Relaxed point defects in SrSmSbS4 (Pnma)

Each is one defect in a periodic cell, named by the atoms that it adds and removes. Nearby atoms may have rearranged, and its site needn't be the most stable one. Unless it was free, the lattice is the bulk crystal's, which may come from another functional.

One S vacancy (S47Sb12Sm12Sr12, charge +2), loosely relaxed in r2SCAN+rVV10:
83
Lattice="11.5226 0 0 0 12.1531 0 0 0 14.4443" pbc="T T T"
S 2.045 3.033 0.072
S 2.018 7.089 0.092
S 2.046 11.147 0.072
Sm 7.074 1.008 1.344
S 5.166 3.021 1.32
S 5.167 11.149 1.319
Sm 7.055 5.041 1.381
S 5.17 7.085 1.406
Sm 7.054 9.126 1.38
Sb 10.715 3.07 1.524
Sb 10.712 11.106 1.523
Sb 10.741 7.089 1.609
Sr 3.083 1.009 2.152
Sr 3.066 5.037 2.179
Sr 3.067 9.133 2.179
S 8.535 3.034 2.775
S 8.497 7.083 2.807
S 8.533 11.136 2.775
S 0.087 1.01 2.977
S 0.099 5.066 3.04
S 0.098 9.106 3.043
S 5.887 1.013 4.145
S 5.852 4.882 4.278
S 5.848 9.292 4.272
S 2.76 7.084 4.419
S 2.803 2.996 4.497
S 2.802 11.178 4.493
Sr 8.809 1.008 5.008
Sr 8.836 5.069 5.039
Sr 8.835 9.097 5.037
Sm 1.089 1.009 5.584
Sb 5.071 3.008 5.627
Sb 5.067 11.16 5.628
Sm 1.278 5.071 5.817
Sb 4.829 7.088 5.84
Sm 1.278 9.102 5.815
S 10.884 3.064 5.861
S 10.913 7.087 5.904
S 10.882 11.11 5.861
S 7.835 3.012 7.143
S 7.831 11.148 7.141
S 7.789 7.084 7.158
S 3.714 5.18 7.306
S 3.717 9.004 7.304
S 0.889 1.009 8.342
S 0.594 5.064 8.52
S 0.596 9.109 8.518
Sm 10.277 3.02 8.585
Sm 10.212 7.085 8.605
Sm 10.275 11.15 8.585
Sb 6.544 1.012 8.735
Sb 6.557 5.072 8.818
Sb 6.562 9.109 8.814
Sr 2.652 7.089 9.456
Sr 2.592 3.135 9.565
Sr 2.594 11.043 9.566
S 8.724 1.01 9.952
S 8.773 5.03 10.006
S 8.775 9.142 10.007
S 5.622 3.008 10.222
S 5.62 11.16 10.222
S 5.686 7.085 10.288
S 11.459 3.019 11.352
S 11.431 7.087 11.397
S 11.459 11.156 11.351
S 3.001 1.012 11.643
S 3.004 5.095 11.699
S 3.005 9.082 11.698
Sr 8.434 7.087 12.249
Sr 8.458 3.035 12.255
Sr 8.459 11.139 12.255
Sb 0.802 1.008 12.886
Sb 0.777 5.076 12.884
Sb 0.778 9.091 12.882
S 6.377 1.012 13.095
Sm 4.487 3.03 13.066
S 6.36 5.058 13.128
Sm 4.491 7.089 13.116
S 6.363 9.118 13.127
Sm 4.487 11.148 13.065
S 9.502 1.004 14.334
S 9.471 5.043 14.355
S 9.473 9.126 14.356

One S vacancy (S47Sb12Sm12Sr12, charge -2), relaxed in r2SCAN+rVV10:
83
Lattice="11.5226 0 0 0 12.1531 0 0 0 14.4443" pbc="T T T"
S 2.085 3.024 0.06
S 2.107 7.1 0.115
S 2.086 11.198 0.095
Sm 7.111 1.034 1.275
S 5.212 3.009 1.291
S 5.182 7.089 1.273
S 5.214 11.199 1.328
Sm 7.051 5.087 1.417
Sm 7.061 9.108 1.374
Sb 10.737 3.094 1.543
Sb 10.776 7.1 1.542
Sb 10.729 11.144 1.564
Sr 3.115 1.059 2.226
Sr 3.154 9.112 2.212
Sr 3.154 5.042 2.252
S 8.594 7.108 2.747
S 8.538 3.025 2.774
S 8.508 11.175 2.775
S 0.074 0.978 2.983
S 0.087 5.118 2.989
S 0.112 9.127 3.012
S 5.929 5.05 4.121
S 5.949 8.954 4.052
S 2.58 3.069 4.291
S 2.792 7.095 4.409
S 2.756 11.113 4.414
S 5.716 1.106 4.481
Sr 8.819 1.038 5.048
Sr 8.833 5.075 5.022
Sr 8.848 9.115 5.02
Sb 5.159 6.97 5.431
Sm 1.272 1.083 5.64
Sm 1.4 5.039 5.835
Sb 4.912 11.137 5.766
S 10.892 3.07 5.917
S 10.971 7.076 5.86
Sm 1.299 9.117 5.856
S 10.913 11.158 5.893
Sb 4.462 1.757 6.556
S 7.833 7.086 7.032
S 7.875 2.935 7.22
S 7.806 11.285 7.152
S 3.621 9.21 7.398
S 3.688 5.121 7.464
S 0.875 1.032 8.4
Sb 6.6 1.107 8.549
S 0.557 5.107 8.547
Sm 10.161 7.077 8.547
S 0.518 9.103 8.553
Sm 10.262 11.201 8.618
Sm 10.293 3.026 8.652
Sb 6.396 5.049 8.729
Sb 6.422 9.146 8.828
Sr 2.64 7.117 9.378
Sr 2.628 3.191 9.483
Sr 2.608 11.057 9.503
S 8.706 5.07 9.971
S 8.714 9.138 9.961
S 9.019 1.026 10.092
S 5.574 3.136 10.216
S 5.64 7.098 10.247
S 5.558 11.055 10.236
S 11.496 3.099 11.416
S 11.412 7.107 11.433
S 11.486 11.104 11.406
S 3.021 1.032 11.628
S 2.987 5.121 11.689
S 2.97 9.097 11.697
Sr 8.464 3.055 12.189
Sr 8.42 7.101 12.205
Sr 8.456 11.157 12.19
Sb 0.842 1.023 12.894
Sb 0.793 5.1 12.908
Sb 0.77 9.099 12.908
S 6.376 1.023 13.04
Sm 4.499 3.065 13.032
Sm 4.484 11.147 13.044
S 6.375 5.077 13.118
Sm 4.487 7.106 13.063
S 6.349 9.134 13.104
S 9.5 1.038 14.301
S 9.464 5.029 14.349
S 9.427 9.142 14.3

One S vacancy (S47Sb12Sm12Sr12, charge +1, atomic moments summing to 0.4 μB), loosely relaxed in r2SCAN+rVV10:
83
Lattice="11.5226 0 0 0 12.1531 0 0 0 14.4443" pbc="T T T"
S 2.052 3.041 0.075
S 2.034 7.093 0.087
S 2.052 11.139 0.073
S 5.171 3.03 1.327
S 5.17 11.14 1.325
Sm 7.064 1.006 1.359
Sm 7.051 5.057 1.395
S 5.163 7.086 1.363
Sm 7.05 9.112 1.395
Sb 10.715 3.068 1.543
Sb 10.713 11.109 1.541
Sb 10.745 7.089 1.6
Sr 3.083 1.009 2.154
Sr 3.086 5.05 2.197
Sr 3.085 9.122 2.196
S 8.526 3.037 2.787
S 8.523 7.084 2.807
S 8.526 11.131 2.789
S 0.085 1.01 3.004
S 0.108 5.064 3.039
S 0.105 9.107 3.041
S 5.873 1.013 4.162
S 5.844 5.009 4.266
S 5.844 9.172 4.263
S 2.77 7.087 4.438
S 2.783 3 4.461
S 2.781 11.173 4.455
Sr 8.818 1.007 5.011
Sr 8.835 5.071 5.047
Sr 8.834 9.096 5.047
Sm 1.15 1.01 5.639
Sb 5.011 2.958 5.663
Sb 4.945 7.087 5.716
Sb 5.005 11.214 5.661
Sm 1.298 5.06 5.833
Sm 1.296 9.114 5.833
S 10.891 3.054 5.875
S 10.933 7.086 5.9
S 10.89 11.121 5.876
S 7.815 2.986 7.145
S 7.806 7.082 7.135
S 7.812 11.177 7.148
S 3.706 5.068 7.32
S 3.704 9.12 7.317
S 0.841 1.01 8.382
S 0.584 5.067 8.535
S 0.584 9.105 8.534
Sm 10.269 3.021 8.597
Sm 10.208 7.086 8.599
Sm 10.268 11.15 8.599
Sb 6.552 1.012 8.703
Sb 6.529 5.06 8.812
Sb 6.53 9.117 8.809
Sr 2.674 7.09 9.403
Sr 2.635 3.129 9.504
Sr 2.635 11.049 9.506
S 8.753 1.01 9.972
S 8.758 5.037 10.003
S 8.758 9.136 10.004
S 5.634 3.031 10.239
S 5.637 11.138 10.239
S 5.669 7.084 10.275
S 11.453 3.023 11.363
S 11.423 7.085 11.399
S 11.451 11.152 11.362
S 3.002 1.012 11.634
S 3 5.088 11.674
S 3.001 9.088 11.675
Sr 8.447 3.033 12.249
Sr 8.446 11.142 12.25
Sr 8.435 7.087 12.25
Sb 0.803 1.004 12.872
Sb 0.786 5.07 12.874
Sb 0.786 9.09 12.875
S 6.365 1.013 13.106
Sm 4.482 3.035 13.064
S 6.36 5.06 13.13
Sm 4.484 7.087 13.091
S 6.361 9.114 13.13
Sm 4.483 11.144 13.062
S 9.486 1.005 14.345
S 9.467 5.042 14.36
S 9.469 9.126 14.361

One S vacancy (S47Sb12Sm12Sr12, charge -1, atomic moments summing to 0.5 μB), loosely relaxed in r2SCAN+rVV10:
83
Lattice="11.5226 0 0 0 12.1531 0 0 0 14.4443" pbc="T T T"
S 2.077 3.04 0.075
S 2.085 7.088 0.099
S 2.076 11.157 0.082
Sm 7.075 1.018 1.345
S 5.195 3.031 1.313
S 5.174 7.11 1.296
S 5.189 11.155 1.311
Sm 7.053 5.093 1.421
Sm 7.06 9.112 1.398
Sb 10.733 3.096 1.556
Sb 10.766 7.117 1.569
Sb 10.725 11.142 1.555
Sr 3.092 1.021 2.159
Sr 3.155 5.067 2.239
Sr 3.124 9.11 2.213
S 8.534 3.04 2.787
S 8.582 7.105 2.791
S 8.528 11.15 2.792
S 0.08 1.003 3.004
S 0.118 5.076 3.016
S 0.117 9.128 3.027
S 5.909 5.119 4.139
S 5.821 0.97 4.231
S 5.887 9.069 4.183
S 2.697 3.028 4.353
S 2.788 7.093 4.439
S 2.745 11.146 4.407
Sr 8.835 1.023 5.032
Sr 8.811 5.064 5.052
Sr 8.835 9.113 5.056
Sb 5.128 7.012 5.493
Sm 1.251 1.042 5.669
Sb 4.882 11.292 5.749
Sm 1.336 5.049 5.848
S 10.91 3.05 5.907
S 10.957 7.082 5.879
Sm 1.306 9.117 5.857
S 10.917 11.148 5.897
Sb 4.622 2.378 6.008
S 7.832 7.077 7.069
S 7.887 2.933 7.217
S 7.82 11.253 7.157
S 3.658 4.932 7.396
S 3.644 9.254 7.376
S 0.858 1.008 8.407
Sb 6.554 1.073 8.561
Sm 10.296 3.011 8.649
S 0.558 5.095 8.558
Sm 10.175 7.082 8.571
S 0.545 9.091 8.559
Sm 10.261 11.171 8.626
Sb 6.467 5.031 8.766
Sb 6.448 9.155 8.811
Sr 2.683 7.087 9.343
Sr 2.619 3.136 9.514
Sr 2.617 11.05 9.52
S 8.888 1.014 10.028
S 8.719 5.053 9.99
S 8.719 9.13 9.979
S 5.611 3.092 10.227
S 5.64 7.087 10.237
S 5.597 11.088 10.236
S 11.469 3.056 11.41
S 11.41 7.094 11.424
S 11.465 11.125 11.401
S 3.007 1.019 11.649
S 2.988 5.106 11.677
S 2.979 9.078 11.679
Sr 8.45 3.032 12.217
Sr 8.431 7.092 12.228
Sr 8.443 11.156 12.209
Sb 0.814 1.014 12.896
Sb 0.791 5.096 12.902
Sb 0.778 9.086 12.895
Sm 4.493 3.055 13.048
Sm 4.488 11.134 13.042
S 6.361 1.018 13.087
S 6.372 5.07 13.126
Sm 4.491 7.095 13.061
S 6.369 9.12 13.115
S 9.474 1.007 14.332
S 9.451 9.125 14.343
S 9.466 5.045 14.362

One Sr vacancy (S48Sb12Sm12Sr11, charge -2), relaxed in r2SCAN+rVV10:
83
Lattice="11.5226 0 0 0 12.1531 0 0 0 14.4443" pbc="T T T"
S 2.042 7.089 0.062
S 5.162 3.089 1.307
S 5.145 7.094 1.312
S 5.162 11.094 1.308
Sm 6.91 1.014 1.428
Sm 7.032 5.072 1.367
Sm 7.034 9.113 1.363
Sb 10.717 2.983 1.623
Sb 10.734 7.086 1.583
Sb 10.722 11.197 1.626
Sr 3.069 4.986 2.168
Sr 3.065 9.203 2.17
S 8.497 3.057 2.801
S 8.53 7.094 2.805
S 8.5 11.125 2.801
S 11.477 1.016 3.131
S 0.09 5.055 3.06
S 0.087 9.133 3.059
S 5.889 5.075 4.188
S 5.891 9.122 4.19
S 5.942 1.018 4.25
S 2.784 3.042 4.415
S 2.78 7.095 4.4
S 2.787 11.149 4.418
Sr 8.898 1.015 5.023
Sr 8.875 5.064 5.04
Sr 8.878 9.118 5.041
Sb 4.952 3.041 5.622
Sb 4.974 7.103 5.637
Sb 4.962 11.169 5.612
Sm 1.345 1.018 5.762
Sm 1.327 5.057 5.831
Sm 1.328 9.134 5.832
S 10.949 3.048 5.908
S 10.954 7.095 5.92
S 10.949 11.143 5.908
S 7.852 3.038 7.157
S 7.828 7.089 7.152
S 7.851 11.143 7.157
S 3.718 1.024 7.307
S 3.716 5.101 7.331
S 3.711 9.079 7.336
S 0.614 1.015 8.501
S 0.6 5.048 8.533
S 0.598 9.138 8.534
Sm 10.249 3.034 8.616
Sm 10.252 7.093 8.64
Sm 10.248 11.149 8.616
Sb 6.564 1.016 8.783
Sb 6.548 5.056 8.791
Sb 6.548 9.126 8.79
Sr 2.677 3.044 9.393
Sr 2.641 7.095 9.415
Sr 2.678 11.146 9.393
S 8.751 1.016 10.035
S 8.747 5.056 10.026
S 8.745 9.13 10.028
S 5.659 7.09 10.246
S 5.653 3.028 10.259
S 5.653 11.153 10.256
S 11.403 7.095 11.317
S 11.417 2.99 11.401
S 11.414 11.195 11.399
S 3.01 5.069 11.616
S 3.01 9.12 11.615
S 2.979 1.019 11.652
Sr 8.433 3.04 12.286
Sr 8.476 7.094 12.262
Sr 8.433 11.149 12.289
Sb 0.799 1.023 12.9
Sb 0.815 5.038 12.877
Sb 0.813 9.167 12.874
Sm 4.47 7.096 13.046
S 6.335 1.017 13.128
Sm 4.459 3.045 13.086
S 6.358 5.08 13.094
S 6.357 9.11 13.092
Sm 4.457 11.146 13.088
S 9.396 1.023 14.414
S 2.002 3.169 14.429
S 9.473 5.079 14.365
S 9.473 9.109 14.362
S 2.003 11.016 14.434

One Sm vacancy (S48Sb12Sm11Sr12, charge -3), relaxed in r2SCAN+rVV10:
83
Lattice="11.5226 0 0 0 12.1531 0 0 0 14.4443" pbc="T T T"
S 2.067 3.008 0.091
S 2.098 7.087 0.117
S 2.066 11.175 0.089
S 5.171 3.046 1.305
S 5.183 7.088 1.3
S 5.171 11.13 1.305
Sm 7.032 1.011 1.393
Sm 7.064 5.068 1.373
Sm 7.064 9.107 1.375
Sb 10.751 7.091 1.541
Sb 10.739 2.982 1.561
Sb 10.739 11.2 1.557
Sr 3.113 5.054 2.225
Sr 3.111 9.12 2.217
Sr 3.082 1.012 2.328
S 8.533 3.037 2.776
S 8.565 7.089 2.78
S 8.535 11.14 2.775
S 0.045 1.013 3.011
S 0.113 5.045 2.993
S 0.114 9.134 2.993
S 5.882 1.012 4.145
S 5.905 5.121 4.145
S 5.907 9.062 4.147
S 2.749 3.053 4.415
S 2.766 7.091 4.432
S 2.75 11.118 4.409
Sr 9.031 1.011 5.043
Sr 8.848 5.067 5.061
Sr 8.853 9.11 5.062
Sb 4.905 3.025 5.611
Sb 5.005 7.088 5.59
Sb 4.908 11.152 5.604
Sm 1.263 4.971 5.842
Sm 1.263 9.208 5.845
S 10.838 3.13 5.924
S 10.971 7.09 5.875
S 10.84 11.051 5.924
S 7.842 7.087 7.115
S 7.743 2.922 7.195
S 7.742 11.247 7.196
S 3.72 5.025 7.317
S 3.718 9.155 7.316
S 4.095 1.021 7.437
S 0.645 1.012 8.549
Sm 10.281 2.978 8.595
S 0.607 5.069 8.577
Sm 10.24 7.09 8.572
S 0.608 9.107 8.579
Sm 10.284 11.198 8.595
Sb 6.531 1.013 8.718
Sb 6.515 5.024 8.815
Sb 6.514 9.157 8.811
Sr 2.678 3.003 9.331
Sr 2.681 11.178 9.326
Sr 2.681 7.09 9.373
S 8.757 5.062 9.997
S 8.755 9.118 9.996
S 8.853 1.012 10.087
S 5.631 3.119 10.303
S 5.64 7.086 10.268
S 5.631 11.055 10.304
S 11.416 3.077 11.45
S 11.403 7.088 11.424
S 11.418 11.1 11.453
S 2.986 1.012 11.637
S 2.957 5.062 11.646
S 2.954 9.118 11.645
Sr 8.406 3.037 12.218
Sr 8.4 7.091 12.223
Sr 8.406 11.143 12.217
Sb 0.798 1.01 12.877
Sb 0.765 5.055 12.889
Sb 0.765 9.115 12.89
Sm 4.454 3.046 13.048
Sm 4.45 7.091 13.047
Sm 4.455 11.134 13.049
S 6.326 1.013 13.116
S 6.332 5.071 13.123
S 6.331 9.109 13.124
S 9.419 1.01 14.332
S 9.43 5.102 14.313
S 9.428 9.077 14.314

One Sb vacancy (S48Sb11Sm12Sr12, charge -3), relaxed in r2SCAN+rVV10:
83
Lattice="11.5226 0 0 0 12.1531 0 0 0 14.4443" pbc="T T T"
S 2 3.122 0.158
S 2.092 7.089 0.171
S 2.009 11.06 0.159
S 5.174 3.015 1.329
S 5.177 11.16 1.331
Sm 7.078 1.01 1.409
Sm 7.063 5.039 1.385
S 5.223 7.088 1.353
Sm 7.063 9.132 1.385
Sb 10.795 3.001 1.486
Sb 10.796 11.189 1.482
Sb 10.831 7.094 1.571
Sr 3.011 1.01 2.065
Sr 3.082 5.062 2.134
Sr 3.081 9.114 2.133
S 8.565 3.037 2.798
S 8.568 7.087 2.772
S 8.567 11.137 2.797
S 0.116 1.012 3.032
S 0.111 5.077 3.045
S 0.112 9.097 3.044
S 5.896 1.015 4.222
S 5.891 5.061 4.208
S 5.891 9.122 4.21
S 2.795 3.018 4.411
S 2.805 7.089 4.423
S 2.797 11.158 4.411
Sr 8.872 1.008 5.037
Sr 8.885 5.06 5.011
Sr 8.886 9.11 5.011
Sb 4.977 3.033 5.667
Sb 4.988 7.087 5.676
Sb 4.978 11.143 5.667
Sm 1.307 1.012 5.837
Sm 1.308 5.058 5.808
Sm 1.309 9.118 5.808
S 10.947 3.034 5.91
S 10.955 7.089 5.885
S 10.948 11.143 5.908
S 7.842 3.033 7.144
S 7.854 7.082 7.088
S 7.845 11.136 7.144
S 3.691 1.018 7.317
S 3.686 5.063 7.303
S 3.687 9.122 7.304
S 0.57 1.011 8.53
S 0.603 5.076 8.497
S 0.602 9.097 8.497
Sm 10.233 7.086 8.606
Sm 10.247 3.064 8.662
Sm 10.248 11.11 8.662
Sb 6.544 1.009 8.809
Sb 6.531 5.053 8.785
Sb 6.53 9.116 8.787
Sr 2.642 7.092 9.426
Sr 2.603 2.985 9.535
Sr 2.605 11.198 9.531
S 8.742 1.011 10.029
S 8.709 5.081 10.012
S 8.71 9.092 10.011
S 5.667 3.063 10.234
S 5.668 11.106 10.233
S 5.631 7.085 10.251
S 11.366 7.089 11.341
S 11.363 3.101 11.353
S 11.36 11.074 11.352
S 3.103 1.013 11.645
S 2.986 5.073 11.643
S 2.985 9.108 11.642
Sr 8.475 3.03 12.281
Sr 8.406 7.089 12.27
Sr 8.473 11.145 12.28
Sb 0.699 4.937 12.76
Sb 0.695 9.235 12.755
Sm 4.379 2.976 13.05
S 6.32 5.047 13.13
Sm 4.429 7.092 13.107
S 6.32 9.135 13.13
Sm 4.377 11.205 13.051
S 6.394 1.013 13.156
S 9.463 5.031 14.346
S 9.464 9.135 14.347
S 9.506 1.007 14.422

One Sb vacancy (S48Sb11Sm12Sr12, charge -2, atomic moments summing to 0.7 μB), relaxed in r2SCAN+rVV10:
83
Lattice="11.5226 0 0 0 12.1531 0 0 0 14.4443" pbc="T T T"
S 1.982 3.17 0.138
S 1.983 11.005 0.135
S 2.066 7.085 0.162
S 5.147 3.014 1.321
S 5.193 7.088 1.343
S 5.148 11.162 1.319
Sm 7.062 1.01 1.408
Sm 7.057 5.034 1.383
Sm 7.057 9.139 1.383
Sb 10.776 2.999 1.475
Sb 10.776 11.192 1.472
Sb 10.831 7.093 1.595
Sr 2.988 1.011 2.067
Sr 3.083 5.058 2.159
Sr 3.081 9.116 2.159
S 8.554 7.086 2.749
S 8.556 3.039 2.789
S 8.558 11.135 2.785
S 0.104 1.012 3.023
S 0.105 5.093 3.046
S 0.103 9.085 3.049
S 5.896 1.014 4.213
S 5.886 5.063 4.194
S 5.884 9.123 4.193
S 2.782 3.018 4.413
S 2.803 7.089 4.426
S 2.782 11.16 4.413
Sr 8.872 1.009 5.039
Sr 8.88 5.062 5.011
Sr 8.882 9.109 5.01
Sb 4.977 3.031 5.656
Sb 4.988 7.086 5.674
Sb 4.977 11.142 5.654
Sm 1.309 5.065 5.818
Sm 1.308 9.111 5.818
Sm 1.308 1.012 5.851
S 10.948 3.036 5.912
S 10.948 7.089 5.887
S 10.948 11.142 5.911
S 7.832 3.028 7.147
S 7.846 7.079 7.088
S 7.833 11.132 7.143
S 3.706 1.022 7.32
S 3.698 5.065 7.302
S 3.699 9.127 7.304
S 0.606 5.077 8.506
S 0.605 9.098 8.508
S 0.573 1.009 8.555
Sm 10.23 7.088 8.595
Sm 10.249 3.063 8.659
Sm 10.246 11.11 8.659
Sb 6.551 1.01 8.811
Sb 6.533 5.054 8.788
Sb 6.532 9.117 8.788
Sr 2.653 7.091 9.408
Sr 2.618 2.985 9.534
Sr 2.62 11.198 9.531
S 8.757 1.011 10.033
S 8.72 5.084 10.005
S 8.719 9.089 10.005
S 5.68 3.065 10.245
S 5.673 11.102 10.242
S 5.635 7.084 10.26
S 11.378 3.132 11.389
S 11.379 7.087 11.369
S 11.374 11.044 11.39
S 3.098 1.013 11.664
S 2.982 5.087 11.652
S 2.981 9.094 11.651
Sr 8.474 3.032 12.269
Sr 8.414 7.088 12.254
Sr 8.472 11.144 12.269
Sb 0.716 4.962 12.782
Sb 0.714 9.213 12.777
Sm 4.394 2.982 13.034
Sm 4.394 11.197 13.033
S 6.341 5.049 13.129
Sm 4.454 7.09 13.087
S 6.343 9.129 13.128
S 6.4 1.014 13.155
S 9.492 5.034 14.33
S 9.492 9.142 14.329
S 9.508 1.007 14.428

One interstitial S atom (S49Sb12Sm12Sr12, charge -2), relaxed in r2SCAN+rVV10:
85
Lattice="11.5226 0 0 0 12.1531 0 0 0 14.4443" pbc="T T T"
S 1.981 11.146 0.028
S 1.995 3.01 0.082
S 2.002 7.122 0.084
S 8.259 11.141 0.125
S 5.133 3.048 1.319
S 5.139 7.078 1.319
Sm 7.052 0.961 1.424
Sm 7.055 5.061 1.384
Sm 7.06 9.161 1.422
S 5.049 11.139 1.363
Sb 10.446 11.14 1.49
Sb 10.812 3.078 1.647
Sb 10.815 7.052 1.65
Sr 3.013 1.009 2.156
Sr 3.061 5.066 2.197
Sr 3.017 9.117 2.157
S 8.525 3.039 2.819
S 8.529 7.082 2.819
S 0.079 1.003 3.058
S 0.081 9.123 3.059
S 8.489 11.138 3.107
S 0.222 5.068 3.295
S 5.88 1.016 4.206
S 5.88 5.066 4.196
S 5.88 9.116 4.206
S 2.808 3.028 4.438
S 2.81 7.102 4.439
S 2.78 11.14 4.427
Sr 8.934 5.061 4.992
Sr 8.893 1.051 5.083
Sr 8.892 9.071 5.083
Sb 4.999 3.036 5.646
Sb 4.999 7.088 5.648
Sb 4.978 11.139 5.644
Sm 1.292 1.014 5.825
Sm 1.293 9.115 5.827
Sm 1.329 5.067 5.852
S 10.954 11.14 5.935
S 10.958 3.037 5.951
S 10.956 7.093 5.953
S 7.842 3.056 7.126
S 7.841 7.067 7.126
S 7.832 11.137 7.158
S 3.693 1.015 7.312
S 3.741 5.069 7.331
S 3.697 9.123 7.313
S 0.592 1.014 8.554
Sm 10.251 3.063 8.611
S 0.624 5.064 8.557
Sm 10.251 7.065 8.612
S 0.596 9.114 8.554
Sm 10.25 11.14 8.618
Sb 6.535 1.059 8.721
Sb 6.534 9.07 8.722
Sb 6.529 5.065 8.774
Sr 2.67 3.032 9.423
Sr 2.67 7.104 9.423
Sr 2.654 11.144 9.426
S 8.738 1.083 9.949
S 8.737 9.045 9.95
S 8.739 5.064 10.003
S 5.646 3.057 10.221
S 5.643 7.068 10.221
S 5.635 11.138 10.18
S 11.427 3.074 11.351
S 11.427 7.059 11.352
S 11.278 11.139 11.428
S 3.017 1.007 11.625
S 2.967 5.067 11.647
S 3.012 9.127 11.627
Sr 8.159 11.142 11.862
Sr 8.442 3.077 12.277
Sr 8.441 7.052 12.276
Sb 0.718 5.063 12.833
Sb 0.719 1.024 12.891
Sb 0.715 9.101 12.892
S 6.327 1.089 13.098
Sm 4.436 3.042 13.061
S 6.332 5.065 13.113
Sm 4.437 7.092 13.062
S 6.327 9.043 13.095
Sm 4.446 11.143 13.062
S 9.834 1.477 14.342
S 9.824 8.647 14.344
S 9.477 5.058 14.373

One interstitial S atom (S49Sb12Sm12Sr12, charge -1, atomic moments summing to 0.7 μB), relaxed in r2SCAN+rVV10:
85
Lattice="11.5226 0 0 0 12.1531 0 0 0 14.4443" pbc="T T T"
S 9.615 1.461 0.032
S 9.628 8.656 0.017
S 2.028 11.143 0.045
S 2.015 3.029 0.091
S 2.026 7.11 0.084
S 5.175 3.032 1.315
S 5.185 7.105 1.31
S 5.118 11.14 1.332
Sm 7.099 0.955 1.391
Sm 7.066 5.064 1.397
Sm 7.115 9.185 1.378
Sb 10.618 11.137 1.612
Sb 10.757 3.083 1.683
Sb 10.748 7.046 1.653
Sr 3.073 1.014 2.165
Sr 3.091 5.065 2.189
Sr 3.077 9.115 2.164
S 8.518 3.051 2.873
S 8.519 7.079 2.864
S 0.108 1.023 3.074
S 0.105 9.108 3.065
S 8.542 11.139 3.056
S 0.191 5.037 3.225
S 5.879 1.007 4.189
S 5.864 5.068 4.182
S 5.875 9.125 4.183
S 2.795 3.028 4.429
S 2.789 7.097 4.424
S 2.785 11.139 4.42
Sr 8.893 5.062 5.038
Sr 8.875 1.037 5.095
Sr 8.874 9.084 5.092
Sb 4.987 3.035 5.636
Sb 4.982 7.085 5.635
Sb 4.992 11.134 5.626
Sm 1.298 1.011 5.833
Sm 1.319 5.061 5.846
Sm 1.295 9.116 5.829
S 10.951 3.036 5.945
S 10.952 7.085 5.935
S 10.954 11.14 5.925
S 7.824 3.054 7.131
S 7.821 7.068 7.129
S 7.821 11.136 7.156
S 3.695 1.033 7.31
S 3.736 5.07 7.316
S 3.694 9.108 7.309
S 0.587 9.106 8.55
S 0.588 1.019 8.553
Sm 10.245 3.065 8.614
S 0.621 5.062 8.56
Sm 10.245 7.061 8.608
Sm 10.251 11.14 8.597
Sb 6.513 1.069 8.706
Sb 6.513 9.062 8.706
Sb 6.522 5.062 8.783
Sr 2.668 3.038 9.418
Sr 2.667 7.096 9.415
Sr 2.636 11.144 9.402
S 8.729 1.083 9.929
S 8.731 9.044 9.929
S 8.734 5.065 10.011
S 5.635 3.049 10.232
S 5.636 7.075 10.23
S 5.584 11.139 10.157
S 11.407 3.05 11.391
S 11.41 7.077 11.387
S 11.307 11.14 11.417
S 2.964 1.006 11.645
S 2.965 9.127 11.642
S 2.972 5.067 11.654
Sr 8.089 11.142 11.772
Sr 8.42 3.071 12.265
Sr 8.427 7.058 12.265
Sb 0.746 0.99 12.875
Sb 0.743 5.06 12.866
Sb 0.746 9.119 12.882
S 6.32 1.063 13.083
Sm 4.442 3.044 13.069
S 6.338 5.066 13.123
Sm 4.448 7.096 13.064
S 6.332 9.078 13.082
Sm 4.454 11.143 13.064
S 9.491 5.06 14.398
S 8.535 11.176 14.435

One interstitial Sr atom (S48Sb12Sm12Sr13, charge +2), loosely relaxed in r2SCAN+rVV10:
85
Lattice="11.5226 0 0 0 12.1531 0 0 0 14.4443" pbc="T T T"
S 2.062 3.068 0.038
S 2.062 7.062 0.04
S 1.955 11.14 0.196
S 5.158 3.072 1.232
S 5.161 7.039 1.232
Sm 7.075 1.082 1.306
Sm 7.073 5.054 1.261
Sm 7.075 9.032 1.306
S 5.173 11.136 1.441
Sb 10.774 3.088 1.468
Sb 10.774 7.029 1.471
Sb 10.77 11.133 1.573
Sr 3.086 5.057 2.148
Sr 3.02 1.034 2.192
Sr 3.024 9.083 2.188
S 8.606 3.093 2.664
S 8.603 7.019 2.663
S 8.444 11.133 2.761
S 0.073 1.025 2.996
S 0.125 5.057 2.983
S 0.076 9.092 2.998
S 6.161 1.628 4.047
S 6.156 8.49 4.041
S 5.849 5.062 4.263
S 2.787 3.045 4.434
S 2.788 7.073 4.428
Sr 5.717 11.135 4.39
S 2.828 11.135 4.484
Sr 8.984 1.074 4.915
Sr 8.952 5.056 4.912
Sr 8.981 9.039 4.913
Sb 4.986 3.13 5.627
Sb 4.984 6.991 5.63
Sm 1.275 0.965 5.773
Sm 1.276 9.153 5.775
S 10.937 11.136 5.801
S 10.956 3.061 5.878
Sm 1.323 5.063 5.855
S 10.955 7.06 5.88
S 7.85 11.131 6.869
S 7.871 3.09 7.128
S 7.872 7.029 7.127
S 3.658 5.062 7.372
Sb 4.839 11.132 7.378
S 3.462 0.984 7.567
S 3.461 9.13 7.566
S 0.45 0.997 8.488
S 0.447 9.125 8.488
Sm 10.114 11.137 8.47
Sm 10.238 3.061 8.595
S 0.57 5.058 8.559
Sm 10.239 7.057 8.597
Sb 6.652 1.337 8.662
Sb 6.657 8.782 8.658
Sb 6.544 5.065 8.759
Sr 2.553 3.045 9.497
Sr 2.551 7.08 9.493
Sr 2.262 11.139 9.667
S 5.405 11.135 9.8
S 8.695 1.009 9.976
S 8.723 5.058 10.014
S 8.696 9.114 9.976
S 5.655 3.069 10.206
S 5.654 7.054 10.207
S 11.419 3.019 11.392
S 11.419 7.104 11.391
S 11.335 11.139 11.423
S 3.01 5.065 11.64
S 2.954 0.996 11.708
S 2.955 9.126 11.704
Sr 8.426 3.027 12.226
Sr 8.426 7.094 12.223
Sr 8.448 11.138 12.29
Sb 0.715 1.048 12.886
Sb 0.811 5.056 12.887
Sb 0.717 9.067 12.885
S 6.285 0.933 13.038
Sm 4.47 3.035 13.031
S 6.369 5.061 13.029
Sm 4.469 7.091 13.033
S 6.287 9.189 13.038
Sm 4.344 11.137 13.183
S 9.459 1.029 14.294
S 9.513 5.059 14.256
S 9.462 9.084 14.292
